Relaxed structures: amorphous SiO2/HfO2 with an oxide layer of 75% Nd and 25% Ga

Each slab has the added oxide between SiO2 below and HfO2 above. Learned potentials melted, quenched and relaxed it. DFT then relaxed only its middle, for up to 12 steps.

A slab (Ga2Hf24Nd6O108Si24), relaxed in r2SCAN:
164
Lattice="10.5 0 0 0 10.5 0 0 0 29" pbc="T T F"
O 7.549 8.555 5.092
O 10.416 8.448 5.228
O 9.002 6.321 5.273
O 5.518 10.246 5.436
O 6.22 2.295 5.623
Si 8.935 7.883 5.633
O 3.552 1.296 5.733
O 8.865 1.651 5.816
O 2.268 9.375 5.845
O 2.024 6.709 5.885
O 0.997 1.225 5.962
O 0.493 4.634 6.031
Si 5.123 1.172 6.113
O 8.237 4.099 6.083
Si 1.264 8.144 6.132
Si 6.49 9.203 6.17
Si 7.66 2.62 6.335
Si 9.44 5.14 6.301
Si 2.34 0.419 6.367
Si 10.136 1.412 6.786
Si 1.809 5.321 6.752
O 5.609 8.139 7.026
O 3.163 4.462 7.054
O 8.773 8.165 7.241
O 7.305 10.165 7.219
O 9.89 0.076 7.665
O 0.75 8.021 7.681
O 5.156 1.197 7.751
O 10.246 2.674 7.815
O 9.471 5.821 7.779
O 7.465 2.416 7.939
Si 8.641 9.618 7.943
O 2.434 0.303 7.977
O 1.423 5.681 8.305
Si 4.047 4.688 8.446
O 5.323 3.706 8.451
O 4.529 6.225 8.457
Si 0.167 6.698 8.477
Si 5.025 7.752 8.502
Si 6.013 2.256 8.648
O 3.753 8.69 8.918
Si 2.83 9.954 9.304
Si 9.969 2.804 9.417
O 8.68 9.397 9.535
O 6.165 7.853 9.646
O 9.357 4.215 9.868
O 3.245 4.615 9.879
O 8.948 1.659 9.954
O 10.397 7.121 9.991
O 1.557 9.242 10.047
O 6.323 1.601 10.087
O 0.895 2.456 10.118
O 3.481 0.431 10.408
Si 0.92 8.033 10.865
Si 7.708 1.609 10.976
O 6.821 5.68 11.104
Si 6.502 7.258 11.134
Si 8.747 9.336 11.123
Ga 8.289 4.604 11.268
Si 2.779 5.22 11.324
O 2.016 6.929 11.479
O 7.94 8.013 11.583
O 8.042 0.171 11.743
Si 1.029 2.716 11.716
O 10.273 8.887 11.821
O 7.485 2.936 11.906
O 1.647 4.218 11.869
Si 3.356 0.677 12.028
O 5.51 7.786 12.25
O 1.927 1.502 12.354
O 3.956 5.399 12.36
O 10.113 2.637 12.451
O 4.529 1.592 12.574
O 9.193 5.27 12.709
O 3.002 9.769 12.794
Nd 3.666 7.536 13.402
Nd 5.61 3.362 13.504
Nd 9.08 7.356 13.678
Ga 9.692 3.822 13.784
Nd 1.125 10.307 14.315
O 0.861 4.143 14.588
O 8.252 3.779 14.929
O 0.375 6.674 14.873
O 9.619 9.319 14.945
O 0.056 1.703 15.021
O 2.968 5.974 14.992
O 6.03 1.712 15.101
O 5.559 4.893 15.226
Si 1.411 5.548 15.299
O 3.4 3.103 15.371
O 7.768 7.324 15.47
O 2.431 8.71 15.49
O 2.434 0.825 16.05
Nd 8.364 1.613 15.999
Hf 1.414 2.718 16.079
Hf 4.49 1.541 16.273
Hf 4.04 4.882 16.462
Nd 7.484 5.201 16.61
Hf 8.8 8.563 16.654
O 1.742 4.814 16.753
O 7.379 10.085 16.828
Hf 2.424 9.452 17.229
O 10.293 2.756 17.394
O 4.843 3.131 17.448
O 9.344 6.7 17.439
O 7.384 2.997 17.466
O 5.32 6.157 17.492
O 0.346 9.616 17.504
O 4.649 10.443 17.552
O 2.385 2.58 18.35
O 3.081 7.961 18.354
O 8.262 8.805 18.745
Hf 6.457 10.11 18.689
O 3.48 5.007 19.029
O 8.25 0.915 19.135
Hf 0.639 2.955 19.105
Hf 4.441 6.826 19.137
O 8.53 4.693 19.219
Hf 4.189 3.222 19.328
Hf 9.785 6.29 19.303
Hf 9.814 9.941 19.32
Hf 7.499 2.945 19.379
O 5.801 1.464 19.686
O 5.738 8.368 19.655
O 0.482 1.105 19.809
O 5.912 4.294 19.781
O 0.636 4.874 19.762
O 0.222 8.134 19.815
O 4.424 2.966 21.416
O 9.677 2.97 21.406
O 4.426 6.463 21.415
O 9.677 6.462 21.406
O 4.429 9.963 21.414
O 9.68 9.962 21.406
O 1.704 2.958 21.608
O 6.951 2.962 21.611
O 1.704 6.458 21.61
O 6.953 6.461 21.611
O 1.707 9.958 21.605
O 6.954 9.961 21.607
Hf 0.594 1.207 21.89
Hf 5.841 1.21 21.899
Hf 0.591 4.708 21.893
Hf 5.839 4.712 21.901
Hf 0.594 8.207 21.89
Hf 5.842 8.211 21.899
Hf 3.175 2.957 23
Hf 8.429 2.961 22.993
Hf 3.176 6.457 23
Hf 8.43 6.459 22.994
Hf 3.177 9.957 22.997
Hf 8.431 9.959 22.991
O 2.03 1.206 23.421
O 4.472 1.211 23.371
O 7.285 1.21 23.421
O 9.724 1.213 23.36
O 2.029 4.706 23.423
O 4.47 4.712 23.374
O 7.282 4.711 23.424
O 9.723 4.713 23.367
O 2.03 8.209 23.421
O 4.472 8.21 23.371
O 7.284 8.212 23.422
O 9.724 8.21 23.362

A slab (Ga2Hf24Nd6O108Si24), relaxed in r2SCAN:
164
Lattice="10.5 0 0 0 10.5 0 0 0 29" pbc="T T F"
O 5.884 4.93 5.198
O 6.747 2.186 5.284
O 7.482 9.965 5.35
O 4.007 6.961 5.482
O 6.456 7.503 5.496
O 4.28 2.982 5.647
O 2.08 8.963 5.69
O 2.395 1.121 5.766
O 1.597 6.34 5.82
Si 5.82 3.424 5.854
O 1.711 3.65 5.85
Si 5.43 6.338 5.926
Si 7.099 0.85 6.151
Si 2.645 7.499 6.172
O 8.898 7.745 6.209
Si 7.484 8.54 6.162
Si 2.865 2.581 6.287
O 9.919 5.189 6.269
Si 1.023 4.974 6.461
Si 1.762 10.338 6.521
O 0.201 0.15 6.85
O 5.765 0.5 7.05
Si 9.241 6.435 7.099
O 8.332 1.097 7.17
O 6.34 3.605 7.395
O 5.428 6.012 7.541
O 7.07 8.876 7.71
O 7.943 5.783 7.79
O 2.886 7.628 7.777
O 3.097 2.569 7.886
Si 9.657 0.679 7.981
O 2.472 10.2 7.965
O 1.308 4.886 8.063
Si 6.574 5.019 8.177
O 10.321 6.966 8.22
Si 6.027 9.979 8.301
Si 3.154 8.936 8.698
O 10.076 2.051 8.775
O 4.735 9.194 8.829
O 9.613 10.019 9.053
Si 0.56 5.798 9.174
Si 3.188 2.881 9.487
O 6.7 0.031 9.611
O 6.3 4.638 9.713
O 4.716 2.361 9.797
Si 0.178 2.807 10.045
O 1.757 2.379 10.099
O 10.462 4.519 10.068
O 2.641 8.818 10.219
O 1.191 6.712 10.342
Si 5.967 3.21 10.476
O 3.254 4.278 10.458
Nd 8.226 9.135 10.473
O 7.367 2.46 10.596
Si 1.595 8.102 11.167
O 9.879 2.385 11.367
O 8.626 6.978 11.642
O 0.376 8.949 11.702
Si 8.366 1.905 11.774
O 5.347 3.614 11.946
O 8.366 0.306 11.971
Si 3.819 4.155 12.003
O 2.174 7.461 12.543
Nd 0.059 5.78 12.607
O 3.959 5.612 12.72
O 1.875 0.407 13.033
O 2.939 3.148 12.986
Si 8.2 7.516 13.115
O 7.749 2.389 13.17
O 7.061 8.682 13.16
O 9.881 4.084 13.579
Si 3.106 6.689 13.636
Ga 0.517 9.51 13.572
Si 2.323 1.747 13.758
O 9.674 7.787 13.838
O 7.391 6.328 13.9
Nd 7.566 0.318 14.328
O 4.081 7.798 14.326
O 9.832 0.089 14.434
O 3.709 1.28 14.582
O 2.16 5.836 14.593
Nd 8.029 4.076 14.771
O 1.349 2.276 14.941
Hf 6.057 7.456 15.027
O 1.702 9.171 15.133
Hf 3.604 9.865 15.175
O 6.194 2.25 15.484
Nd 4.319 3.54 15.509
Ga 10.396 1.383 15.637
O 5.577 9.545 15.566
O 5.838 5.385 15.66
O 9.484 5.801 15.666
O 7.851 8.383 15.663
O 8.767 2.138 15.925
Si 9.02 7.285 16.09
O 10.402 7.844 16.738
Nd 1.147 5.65 16.75
O 2.808 4.042 17.136
O 5.673 7.437 17.07
O 3.089 10.301 17.052
O 0.246 0.413 17.208
Hf 6.977 2.111 17.307
O 2.537 7.452 17.316
O 7.956 0.217 17.389
O 7.906 4.045 17.41
Hf 1.266 9.186 17.369
O 8.144 6.946 17.502
Hf 6.425 5.545 17.714
Hf 6.434 9.299 17.678
O 5.37 3.558 17.754
O 5.514 0.692 17.935
O 10.146 5.591 18.732
Hf 9.372 0.515 18.836
O 10.189 2.338 18.814
Hf 3.831 0.251 18.931
Hf 3.664 3.99 18.894
O 4.845 5.748 18.923
O 10.21 9.107 18.927
Hf 3.616 7.343 18.954
O 4.867 8.967 18.986
Hf 9.073 3.916 19.104
Hf 9.179 7.365 19.162
O 3.054 2.086 19.328
O 7.705 2.128 19.327
O 7.622 8.936 19.325
O 2.333 9.196 19.288
O 2.381 5.61 19.353
O 7.595 5.593 19.454
O 0.552 0.37 20.947
O 5.803 0.368 20.949
O 0.55 7.356 20.946
O 5.801 7.358 20.944
O 0.548 3.858 20.957
O 5.799 3.857 20.951
O 3.076 0.361 21.138
O 8.326 0.364 21.145
O 3.072 7.354 21.135
O 8.323 7.362 21.142
O 3.073 3.857 21.151
O 8.324 3.861 21.154
Hf 1.956 2.108 21.437
Hf 7.208 2.111 21.439
Hf 1.956 5.605 21.436
Hf 7.208 5.61 21.433
Hf 1.96 9.108 21.424
Hf 7.211 9.112 21.432
Hf 4.542 0.357 22.528
Hf 9.796 0.361 22.532
Hf 4.544 3.855 22.534
Hf 9.792 3.86 22.54
Hf 4.541 7.355 22.523
Hf 9.792 7.361 22.529
O 0.584 2.107 22.911
O 5.832 2.109 22.908
O 0.583 5.612 22.908
O 5.832 5.609 22.9
O 0.584 9.112 22.891
O 3.393 9.105 22.949
O 5.832 9.109 22.896
O 3.393 2.103 22.963
O 8.644 2.11 22.967
O 3.394 5.61 22.96
O 8.643 5.616 22.962
O 8.645 9.111 22.96

A slab (Ga2Hf24Nd6O108Si24), relaxed in r2SCAN:
164
Lattice="10.5 0 0 0 10.5 0 0 0 29" pbc="T T F"
O 0.84 8.941 5.085
O 9.098 7.178 5.327
O 3.725 9.862 5.348
O 5.346 7.885 5.404
O 6.382 10.398 5.539
O 8.989 4.465 5.589
O 1.665 0.791 5.652
O 8.192 1.866 5.744
O 2.261 3.598 5.816
O 4.191 5.452 5.78
O 6.791 5.821 5.805
Si 2.143 9.735 5.789
Si 9.937 8.491 5.864
Si 5.168 9.394 5.972
O 8.937 9.77 5.953
Si 8.383 5.905 6.074
Si 5.375 6.476 6.202
Si 7.77 0.373 6.253
Si 1.586 2.216 6.414
Si 9.028 3.075 6.441
O 0.037 2.566 6.62
Si 2.922 4.879 6.608
O 1.899 6.135 6.847
O 2.336 8.826 7.15
O 10.449 7.977 7.318
Si 1.474 7.513 7.627
O 5.347 9.317 7.6
O 8.534 5.994 7.699
O 7.542 0.557 7.848
O 2.355 1.893 7.8
O 5.153 6.781 7.8
O 8.458 3.424 7.939
O 3.437 4.273 8.039
Si 5.214 8.133 8.715
Si 8.52 4.809 8.809
Si 2.932 2.97 8.854
O 1.737 7.219 9.179
Si 7.907 0.83 9.4
O 6.676 7.963 9.437
O 4.341 2.427 9.456
O 9.54 0.834 9.687
O 7.156 4.927 9.729
O 3.951 8.479 9.673
O 1.412 9.744 9.697
O 6.98 2.051 9.912
O 9.702 5.016 9.898
Si 2.358 8.448 10.04
O 1.868 3.113 10.051
O 9.455 8.771 10.068
Si 7.842 8.649 10.359
Si 10.435 10.09 10.368
O 7.343 10.174 10.376
Si 5.476 2.166 10.561
O 4.927 0.85 11.338
Si 6.664 4.799 11.284
O 5.693 3.513 11.487
Si 9.641 4.897 11.521
Si 1.696 3.494 11.62
O 2.141 8.067 11.598
O 2.348 4.947 11.803
O 7.758 7.905 11.773
O 0.013 3.552 11.864
O 5.906 6.107 11.88
O 0.332 10.437 11.898
O 8.123 4.657 12.108
O 5.244 8.692 12.296
O 10.259 6.113 12.375
Ga 1.606 6.459 12.366
Si 6.373 7.537 12.546
Si 5.107 10.324 12.606
O 2.085 2.431 12.736
O 6.562 0.255 13.115
Nd 10.172 1.571 13.45
O 3.819 0.002 13.58
Nd 1.791 9.384 13.641
O 9.086 10.086 13.882
O 1.956 7.012 14.066
O 6.848 7.383 14.078
Si 7.657 0.129 14.31
O 7.965 1.756 14.566
O 6.374 4.501 14.649
O 1.187 0.701 14.807
Nd 8.5 5.8 14.79
Nd 2.898 2.242 14.916
O 3.354 4.572 15.143
O 0.758 3.824 15.439
O 6.895 9.951 15.525
Ga 4.975 5.294 15.611
Hf 1.704 5.676 15.571
Hf 6.824 2.882 15.768
O 10.408 6.78 15.838
O 4.712 7.082 15.874
O 4.871 2.217 16.123
Hf 6.357 8.107 16.083
O 8.555 3.909 16.175
O 7.521 6.637 16.653
Hf 10.203 3.328 17.166
O 5.625 4.448 17.185
O 2.233 6.351 17.326
O 9.336 1.565 17.64
O 1.319 1.957 17.667
O 6.896 1.978 17.656
Hf 0.164 7.447 17.728
O 1.328 9.049 17.652
O 9.298 8.995 17.797
O 0.142 5.152 17.907
O 6.302 8.855 17.945
Hf 0.137 0.085 18.242
Hf 5.077 2.664 18.202
O 3.454 3.781 18.808
Nd 6.706 5.663 18.789
O 3.971 1.106 18.89
O 8.919 3.676 19.154
Hf 2.707 5.653 19.185
O 4.239 6.766 19.246
O 8.95 6.879 19.166
Hf 7.998 1.817 19.317
Hf 7.902 8.964 19.325
Hf 2.306 2.099 19.411
Nd 4.567 9.091 19.418
O 9.142 0.136 19.699
O 6.319 3.432 19.771
Hf 9.943 5.259 19.775
O 1.063 6.805 19.777
O 6.587 0.116 19.905
O 1.31 0.391 19.88
O 1.164 3.858 19.982
O 6.535 7.557 20.032
O 7.905 1.977 21.545
O 7.909 5.463 21.545
O 7.903 8.965 21.544
O 2.657 1.966 21.553
O 2.659 5.472 21.552
O 2.655 8.969 21.553
O 0.131 1.971 21.739
O 5.379 1.971 21.74
O 0.134 5.471 21.744
O 5.382 5.469 21.738
O 0.129 8.97 21.739
O 5.378 8.971 21.74
Hf 1.248 0.22 22.035
Hf 6.495 0.22 22.028
Hf 1.251 3.72 22.035
Hf 6.502 3.72 22.03
Hf 1.25 7.221 22.037
Hf 6.498 7.22 22.027
Hf 3.917 1.968 23.135
Hf 9.164 1.969 23.129
Hf 3.919 5.468 23.133
Hf 9.163 5.467 23.131
Hf 3.913 8.968 23.136
Hf 9.162 8.968 23.128
O 2.622 0.218 23.507
O 7.872 0.221 23.493
O 2.628 3.721 23.505
O 7.875 3.722 23.506
O 2.625 7.221 23.509
O 7.873 7.217 23.497
O 5.065 0.22 23.56
O 10.312 0.219 23.557
O 5.069 3.719 23.558
O 10.316 3.718 23.559
O 5.067 7.218 23.556
O 10.314 7.221 23.561

A slab (Ga2Hf24Nd6O108Si24), relaxed in r2SCAN:
164
Lattice="10.5 0 0 0 10.5 0 0 0 29" pbc="T T F"
O 9.739 0.756 5.083
O 1.187 9.284 5.213
O 9.006 8.667 5.411
O 8.738 3.546 5.51
O 8.251 6.157 5.495
Si 10.173 9.781 5.67
O 3.973 8.956 5.812
O 6.047 0.08 5.928
O 2.245 6.961 5.87
Si 9.345 2.083 5.994
O 5.645 2.652 6.02
O 3.972 4.904 6.019
O 6.487 8.022 6.082
Si 2.411 8.58 6.085
Si 8.047 7.609 6.208
Si 8.325 4.835 6.432
O 3.032 2.526 6.538
Si 5.438 9.182 6.488
Si 6.451 1.424 6.732
O 0.265 2.458 6.66
Si 4.377 3.445 6.652
Si 2.793 5.747 6.798
O 8.058 1.578 6.854
Si 1.647 2.975 7.293
O 1.712 4.614 7.27
O 6.914 4.845 7.279
O 10.213 9.863 7.291
O 9.506 5.06 7.545
O 2.159 9.079 7.621
O 8.411 7.379 7.817
O 3.34 6.514 8.111
O 5.422 9.258 8.131
O 4.755 3.789 8.212
O 0.404 7.352 8.214
Si 0.667 8.96 8.235
O 5.941 1.275 8.265
Si 9.608 6.411 8.443
O 1.731 2.239 8.722
Si 6.05 4.673 8.66
Si 5.246 0.037 9.098
O 3.663 0.2 9.433
O 5.279 5.799 9.53
Si 3.638 5.797 9.615
O 0.937 9.816 9.639
O 7.186 4.044 9.672
O 2.926 4.318 9.946
O 9.304 6.298 9.991
Si 1.891 3.044 10.158
Si 2.322 0.007 10.326
O 5.985 10.271 10.502
O 0.586 3.568 10.896
O 3.226 6.721 10.889
O 7.921 8.477 10.941
O 8.489 0.574 11.021
O 2.086 1.545 10.964
Si 8.442 6.971 11.211
Si 7.313 4.304 11.292
Si 7.37 9.984 11.31
O 7.252 5.932 11.506
O 2.473 9.554 11.605
O 5.941 3.641 11.837
Nd 10.07 1.829 11.986
O 8.63 3.784 12.124
O 9.51 6.962 12.412
Si 3.396 6.616 12.532
O 4.013 5.157 12.868
Nd 0.528 8.736 12.85
O 6.824 10.004 12.893
Si 5.216 4.121 13.209
O 1.855 6.593 13.218
O 4.122 7.872 13.221
O 1.271 0.584 13.498
O 9.349 10.012 13.492
Nd 3.69 10.087 13.53
Nd 10.031 5.025 13.68
O 4.694 2.81 13.97
O 6.383 4.982 13.982
O 0.495 2.949 14.104
Si 7.891 10.119 14.142
Si 1.105 1.587 14.767
O 10.41 7.345 14.823
O 7.821 1.041 14.922
Ga 1.786 7.149 15.055
O 2.148 8.935 15.054
O 7.689 8.854 15.21
O 5.119 10.352 15.308
O 8.588 3.941 15.541
O 2.515 1.407 15.61
Hf 6.92 5.25 15.809
O 0.043 1.143 15.983
Ga 9.213 8.059 16.028
Nd 4.762 2.131 16.067
O 1.917 5.706 16.08
Hf 8.699 2.118 16.325
O 5.29 4.336 16.407
Hf 5.635 8.83 16.429
O 5.723 6.812 16.475
O 8.537 6.433 16.601
Nd 1.72 10.183 17.123
O 6.871 2.23 17.163
O 10.239 8.881 17.381
O 3.868 9.068 17.545
O 6.92 9.392 17.718
O 3.358 3.776 17.842
O 0.013 3.958 17.797
Hf 1.758 5.108 17.918
O 7.105 4.704 18.08
Hf 4.981 5.377 18.132
Hf 9.023 5.442 18.348
O 8.922 1.883 18.513
O 3.208 6.37 18.61
O 0.374 6.419 18.671
O 1.722 1.539 18.944
O 5.125 1.756 19.009
Hf 6.91 2.82 19.061
O 5.56 7.069 19.155
Hf 10.317 8.253 19.341
Hf 0.035 2.689 19.398
O 8.538 7.057 19.373
Hf 3.751 8.201 19.35
Hf 7.024 8.484 19.441
Hf 3.422 2.618 19.465
O 1.759 9.031 19.576
O 5.205 4.166 19.805
O 1.715 4.038 19.893
O 8.84 4.065 19.901
O 8.803 9.508 19.924
O 5.248 9.444 19.968
O 3.512 2.925 21.523
O 7 2.922 21.526
O 10.487 2.924 21.52
O 0.002 8.175 21.518
O 3.521 8.176 21.515
O 7.011 8.173 21.521
O 0.002 0.202 21.711
O 3.507 0.203 21.709
O 7.005 0.203 21.718
O 0.004 5.45 21.718
O 3.509 5.451 21.719
O 7.005 5.453 21.724
Hf 1.754 4.344 22.003
Hf 5.257 4.338 22.012
Hf 8.751 4.337 22.009
Hf 1.756 9.593 21.995
Hf 5.258 9.589 21.999
Hf 8.753 9.588 22.002
Hf 3.504 1.674 23.104
Hf 7.001 1.675 23.111
Hf 10.499 1.675 23.103
Hf 0.008 6.927 23.104
Hf 3.512 6.929 23.103
Hf 7.01 6.929 23.11
O 1.752 0.534 23.521
O 5.249 0.529 23.527
O 8.754 0.529 23.529
O 1.746 2.974 23.47
O 5.251 2.972 23.488
O 8.745 2.972 23.487
O 1.758 5.787 23.527
O 5.257 5.783 23.535
O 8.761 5.782 23.533
O 1.762 8.227 23.467
O 5.262 8.225 23.479
O 8.758 8.224 23.481

A slab (Ga2Hf24Nd6O108Si24), relaxed in r2SCAN:
164
Lattice="10.5 0 0 0 10.5 0 0 0 29" pbc="T T F"
O 8.508 2.124 5.25
O 0.157 7.94 5.218
O 2.84 7.321 5.3
O 8 7.351 5.261
O 0.565 1.267 5.404
O 2.162 9.77 5.414
O 5.884 2.443 5.489
O 5.411 6.386 5.465
O 3.276 1.653 5.621
O 7.429 4.682 5.618
O 9.048 9.944 5.616
Si 1.643 8.293 5.797
Si 9.534 1 5.883
Si 7.337 3.072 5.923
Si 6.974 6.236 5.936
Si 9.2 8.319 5.867
Si 1.981 0.748 6.03
Si 3.934 6.487 6.159
Si 4.66 1.943 6.439
O 3.195 5.057 6.384
O 4.979 0.571 7.255
O 1.437 8.235 7.394
O 9.583 1.3 7.486
O 7.467 2.858 7.532
O 4.41 3.12 7.529
O 7.012 6.582 7.538
O 9.196 7.953 7.47
O 4.149 7.168 7.601
O 1.915 0.639 7.675
Si 3.121 4.091 7.672
O 1.792 3.168 7.804
O 7.395 0.229 8.102
Si 8.22 1.629 8.29
Si 5.835 0.018 8.508
Si 8.152 7.243 8.498
O 5.375 9.032 8.731
Si 1.863 1.843 8.767
O 3.853 4.883 8.889
Si 1.434 7.827 8.982
Si 4.387 7.814 9.033
Nd 6.257 4.678 9.216
O 1.296 6.188 9.202
O 8.266 5.831 9.304
O 2.956 8.22 9.616
O 7.765 8.338 9.599
O 0.597 1.803 9.747
O 3.154 1.76 9.652
O 8.568 2.425 9.661
O 5.531 0.957 9.842
O 0.575 8.712 9.974
O 5.134 6.886 10.143
Si 10.008 2.752 10.472
O 0.039 4.281 10.521
Si 4.147 1.181 10.749
Si 1.286 5.374 10.664
O 2.517 4.295 11.048
Si 7.505 8.317 11.209
O 5.232 4.814 11.468
O 6.275 9.237 11.561
O 3.7 10.455 11.65
Si 5.476 6.448 11.702
O 4.373 2.462 11.79
O 1.38 6.506 11.785
O 7.034 6.808 11.805
O 9.708 2.125 11.915
Si 3.83 4.004 11.922
Nd 1.746 8.747 11.919
O 8.862 8.801 11.921
O 8.102 4.171 12.625
O 4.513 6.774 12.948
Si 8.66 2.703 13.032
Nd 5.772 0.107 13.236
O 7.539 1.622 13.467
O 3.51 4.455 13.471
Si 9.26 8.526 13.48
O 0.256 9.145 13.649
O 9.304 6.944 13.666
Si 3.878 5.905 14.231
O 9.565 3.08 14.333
Hf 8.618 5.217 14.339
O 8.203 9.269 14.485
O 5.433 8.746 14.674
O 2.727 6.777 14.947
O 2.778 10.245 14.851
O 7.336 4.012 15.394
O 7.297 6.494 15.421
O 5.583 0.744 15.497
Ga 7.005 8.298 15.531
Nd 0.996 3.231 15.575
O 10.23 5.191 15.595
O 4.705 5.488 15.581
Ga 4.335 9.889 15.701
Nd 7.558 1.824 15.938
Nd 0.938 9.554 15.871
O 10.439 1.101 16.141
Hf 6.545 5.126 16.83
Hf 3.328 6.538 16.968
O 1.87 5.044 17.063
O 9.608 8.036 17.074
O 3.918 8.789 17.152
O 5.821 3.143 17.27
Hf 10.44 6.178 17.3
O 6.957 8.911 17.304
O 1.628 7.58 17.531
O 8.983 2.817 17.623
O 1.557 2.581 17.668
O 8.476 5.554 17.715
O 5.282 6.693 17.763
Hf 10.402 1.378 18.17
O 1.317 10.327 18.26
O 8.927 0.047 18.521
Hf 5.35 8.99 18.604
O 5.292 0.416 18.652
Hf 8.624 8.684 18.684
Hf 5.387 2.327 18.986
Hf 1.863 3.996 19.03
O 6.611 4.846 19.038
O 0.101 5.142 19.034
O 3.422 5.419 18.973
Hf 8.707 4.057 19.148
Hf 1.761 8.743 19.207
Hf 5.19 5.96 19.644
O 0.011 2.739 19.74
O 3.545 2.831 19.691
O 6.832 7.89 19.686
O 3.706 8.043 19.688
O 10.447 8.092 19.675
O 7.191 2.585 19.772
O 1.775 4.125 21.35
O 5.272 4.132 21.347
O 8.774 4.126 21.345
O 1.776 9.374 21.349
O 5.274 9.381 21.345
O 8.771 9.377 21.346
O 1.773 1.596 21.541
O 5.273 1.604 21.54
O 8.774 1.599 21.542
O 1.773 6.846 21.543
O 8.774 6.849 21.536
O 5.273 6.854 21.546
Hf 0.024 2.713 21.831
Hf 3.522 2.717 21.831
Hf 7.024 2.718 21.828
Hf 0.024 7.963 21.828
Hf 3.522 7.966 21.833
Hf 7.024 7.968 21.829
Hf 1.773 0.127 22.933
Hf 5.273 0.131 22.93
Hf 8.772 0.128 22.931
Hf 1.772 5.377 22.935
Hf 5.272 5.38 22.934
Hf 8.773 5.379 22.928
O 0.023 4.083 23.302
O 3.524 4.085 23.306
O 7.024 4.085 23.302
O 0.021 9.333 23.3
O 3.524 9.335 23.306
O 7.023 9.335 23.304
O 0.023 1.275 23.36
O 3.522 1.276 23.357
O 7.022 1.278 23.355
O 0.02 6.526 23.357
O 3.521 6.526 23.361
O 7.026 6.528 23.356

A slab (Ga2Hf24Nd6O108Si24), relaxed in r2SCAN:
164
Lattice="10.5 0 0 0 10.5 0 0 0 30" pbc="T T F"
O 2.934 7.616 5.433
O 2.021 5.082 5.587
O 2.283 10.496 5.801
O 10.009 3.853 5.952
O 4.697 5.555 5.992
Si 3.159 6.142 6.117
O 1.854 2.555 6.207
O 7.084 4.106 6.208
Si 2.674 8.983 6.315
Si 1.091 3.98 6.385
O 6.705 0.15 6.566
Si 2.622 1.268 6.785
O 4.266 1.364 6.773
Si 8.585 3.684 6.799
O 9.384 10.019 6.762
Si 6.032 5.204 6.881
O 4.204 9.258 6.893
O 8.49 2.088 7.142
O 6.965 6.523 7.135
O 1.292 8.655 7.147
Si 5.177 0.056 7.172
Si 8.154 0.487 7.293
O 9.471 7.399 7.365
Si 10.236 8.835 7.558
O 2.877 6.383 7.704
O 1.141 4.42 7.952
O 8.774 4.814 7.979
Si 8.352 6.4 7.997
O 2.164 1.002 8.345
O 5.543 4.683 8.355
O 5.476 10.496 8.735
Si 2.068 5.465 8.768
O 8.065 0.122 8.871
O 10.206 9.215 9.139
O 1.013 6.596 9.465
O 8.14 6.672 9.543
Si 6.698 0.352 9.739
Si 2.502 1.53 9.848
O 3.969 2.167 9.822
O 3.234 5.002 9.771
Si 4.878 5.069 9.804
O 6.564 1.942 10.121
Si 0.431 7.99 10.113
O 1.409 2.609 10.307
O 5.491 6.456 10.407
O 9.986 4.231 10.68
Ga 8.868 5.558 10.758
Si 5.199 2.402 10.854
O 2.547 0.394 10.993
O 5.263 4.019 10.985
O 6.463 10.034 11.048
O 1.576 8.571 11.08
O 9.809 7.438 11.233
Si 0.434 3.21 11.451
Si 6.424 6.525 11.755
O 7.509 5.353 11.934
O 7.296 7.893 12.031
Si 2.271 9.702 12.013
O 4.936 1.746 12.312
O 10.201 2.06 12.272
Si 8.863 8.216 12.361
O 8.991 9.803 12.412
O 1.334 4.114 12.493
O 3.501 9.106 12.874
O 5.354 6.694 12.962
Ga 10.134 0.505 13.129
Nd 5.804 9.782 13.089
O 1.253 10.083 13.264
O 3 5.799 13.626
O 9.297 7.545 13.752
Si 1.875 4.639 13.881
O 7.274 1.611 13.985
Si 4.531 6.074 14.195
Nd 5.184 2.573 14.348
O 2.689 3.412 14.645
Nd 2.168 8.171 14.763
O 9.699 0.915 14.921
O 5.374 4.901 14.906
O 0.784 5.317 14.89
O 5.099 0.433 15.125
Si 8.347 1.828 15.137
O 6.993 8.878 15.063
O 8.726 3.409 15.311
O 4.293 7.226 15.299
Hf 8.877 8.18 15.589
O 0.161 8.919 15.812
Hf 9.908 4.583 16.226
Si 2.41 3.331 16.305
O 0.814 3.048 16.389
O 8.727 6.331 16.376
O 7.661 1.421 16.591
O 2.596 9.305 16.648
Hf 6.223 10.243 16.553
Nd 0.897 0.4 16.745
O 3.142 1.979 16.796
O 3.101 4.724 16.814
Nd 6.117 6.633 16.76
O 5.168 8.787 17.335
O 8.064 9.202 17.282
O 7.163 4.633 17.835
O 5.42 1.217 18.124
O 9.861 4.176 18.32
O 2.14 7.018 18.433
Hf 3.407 8.766 18.413
O 9.958 0.143 18.591
Nd 7.208 2.54 18.607
O 2.117 3.435 18.745
Hf 3.287 5.245 18.726
O 4.704 6.722 18.749
O 9.851 7.115 18.802
O 2.345 0.132 18.886
Hf 3.545 1.84 18.891
O 7.311 7.24 18.962
Hf 8.506 5.559 19.071
Hf 8.816 8.866 19.077
O 4.753 3.823 19.427
O 4.976 9.452 19.777
Hf 0.615 3.643 20.148
Hf 0.977 7.127 20.137
Hf 0.492 0.355 20.341
Hf 5.797 7.628 20.257
O 0.051 8.89 20.331
O 2.145 5.296 20.433
O 2.759 8.325 20.539
O 1.84 1.938 20.573
O 9.746 2.035 20.629
O 7.426 4.658 20.593
O 7.491 9.378 20.555
O 4.396 1.597 20.738
O 9.958 5.338 20.698
O 6.809 2.108 21.272
Hf 5.596 3.919 21.294
Hf 5.676 0.106 21.355
O 4.816 5.901 21.402
O 7.202 7.09 21.799
O 5.186 8.588 22.057
O 1.659 10.396 22.055
O 1.294 3.752 22.18
O 1.513 7.011 22.195
O 9.67 10.371 22.179
Hf 2.871 1.76 22.317
Hf 8.509 5.439 22.435
O 9.556 7.23 22.433
Hf 8.476 1.617 22.469
O 3.919 3.578 22.47
Hf 2.813 5.372 22.495
Hf 3.102 8.796 22.504
O 4.097 0.22 22.742
O 9.165 3.535 22.674
O 7.169 0.033 22.838
Hf 8.172 8.739 22.84
O 6.6 4.952 23.215
Hf 5.727 6.816 23.294
O 3.731 6.963 23.555
Hf 0.477 10.469 23.768
Hf 0.302 3.584 23.875
Hf 0.416 7.122 23.894
O 1.69 1.801 23.98
O 1.771 8.848 24.134
O 9.685 1.619 24.162
O 1.682 5.227 24.203
O 9.706 5.41 24.215
O 7.002 7.943 24.245
O 9.743 8.88 24.319
